Relaxed crystal structures

YBe2VN4 (I-42m), relaxed in r2SCAN:
{"group": "I-42m", "cell": {"a": 4.863, "c": 6.864}, "sites": [["V", "2a", 0, 0, 0], ["Y", "2b", 0, 0, 0.5], ["Be", "4d", 0, 0.5, 0.25], ["N", "8i", 0.208, 0.208, 0.1587]]}

LiYAlVN4 (I-4), relaxed in r2SCAN:
{"group": "I-4", "cell": {"a": 5.13, "c": 7.108}, "sites": [["V", "2a", 0, 0, 0], ["Y", "2b", 0, 0, 0.5], ["Al", "2c", 0, 0.5, 0.25], ["Li", "2d", 0, 0.5, 0.75], ["N", "8g", 0.1881, 0.2278, 0.1386]]}

YV(BO3)2 (R-3), relaxed in r2SCAN:
{"group": "R-3", "cell": {"a": 4.797, "c": 15.588}, "sites": [["Y", "3a", 0, 0, 0], ["V", "3b", 0, 0, 0.5], ["B", "6c", 0, 0, 0.2412], ["O", "18f", 0.2724, -0.0268, 0.2436]]}

YBeVO4 (Pnma), relaxed in r2SCAN:
{"group": "Pbnm", "cell": {"a": 4.7, "b": 10.611, "c": 6.207}, "sites": [["V", "4a", 0, 0, 0], ["Y", "4c", 0.9674, 0.2759, 0.25], ["Be", "4c", 0.4119, 0.0794, 0.25], ["O", "4c", 0.7516, 0.0754, 0.25], ["O", "4c", 0.2596, 0.4392, 0.25], ["O", "8d", 0.254, 0.1489, 0.0401]]}

YVH6 (C2/m), relaxed in r2SCAN:
{"group": "C2/m", "cell": {"a": 7.528, "b": 3.325, "c": 5.516, "beta": 110.53}, "sites": [["Y", "2a", 0, 0, 0], ["V", "2d", 0, 0.5, 0.5], ["H", "4i", 0.0668, 0, 0.4074], ["H", "4i", 0.3301, 0, 0.1599], ["H", "4i", 0.3737, 0, 0.7287]]}

Y3Al3V2O12 (Ia-3d), relaxed in r2SCAN:
{"group": "Ia-3d", "cell": {"a": 12.189}, "sites": [["Y", "24c", 0.125, 0, 0.25], ["V", "16a", 0, 0, 0], ["Al", "24d", 0.375, 0, 0.25], ["O", "96h", -0.0312, 0.0546, 0.1538]]}
